Relaxed crystal structures

CsCrO2 (I-42d), relaxed in r2SCAN:
{"group": "I-42d", "cell": {"a": 6.132, "c": 7.708}, "sites": [["Cs", "4b", 0, 0, 0.5], ["Cr", "4a", 0, 0, 0], ["O", "8d", 0.0778, 0.25, 0.125]]}

NaLiCrO4 (Imma), relaxed in r2SCAN:
{"group": "Imma", "cell": {"a": 6.135, "b": 5.952, "c": 8.492}, "sites": [["Na", "4a", 0, 0, 0], ["Li", "4d", 0.25, 0.25, 0.75], ["Cr", "4e", 0, 0.25, 0.3798], ["O", "8h", 0, 0.0211, 0.2692], ["O", "8i", 0.2162, 0.25, 0.4936]]}

Li2CrO4 (I-42d), relaxed in r2SCAN:
{"group": "I-42d", "cell": {"a": 7.009, "c": 6.567}, "sites": [["Li", "8d", 0.1461, 0.25, 0.125], ["Cr", "4b", 0, 0, 0.5], ["O", "16e", 0.309, 0.479, 0.1431]]}

LiAgCrO4 (Imma), relaxed in r2SCAN:
{"group": "Imma", "cell": {"a": 6.394, "b": 5.831, "c": 8.69}, "sites": [["Ag", "4a", 0, 0, 0], ["Li", "4d", 0.25, 0.25, 0.75], ["Cr", "4e", 0, 0.25, 0.3742], ["O", "8h", 0, 0.0138, 0.2652], ["O", "8i", 0.2073, 0.25, 0.4859]]}

AgBiCr2O8 (I-4), relaxed in r2SCAN:
{"group": "I-4", "cell": {"a": 5.068, "c": 11.632}, "sites": [["Ag", "2b", 0, 0, 0.5], ["Bi", "2c", 0, 0.5, 0.25], ["Cr", "2a", 0, 0, 0], ["Cr", "2d", 0, 0.5, 0.75], ["O", "8g", 0.2399, 0.8768, 0.9202], ["O", "8g", 0.7564, 0.6296, 0.8258]]}

Li2HgCr2O8 (C2/m), relaxed in r2SCAN:
{"group": "C2/m", "cell": {"a": 9.658, "b": 6.322, "c": 6.011, "beta": 119.5}, "sites": [["Li", "4e", 0.25, 0.25, 0], ["Hg", "2c", 0, 0, 0.5], ["Cr", "4i", 0.3817, 0, 0.6591], ["O", "4i", 0.2525, 0, 0.7821], ["O", "4i", 0.2814, 0, 0.3524], ["O", "8j", 0.0049, 0.2906, 0.2409]]}
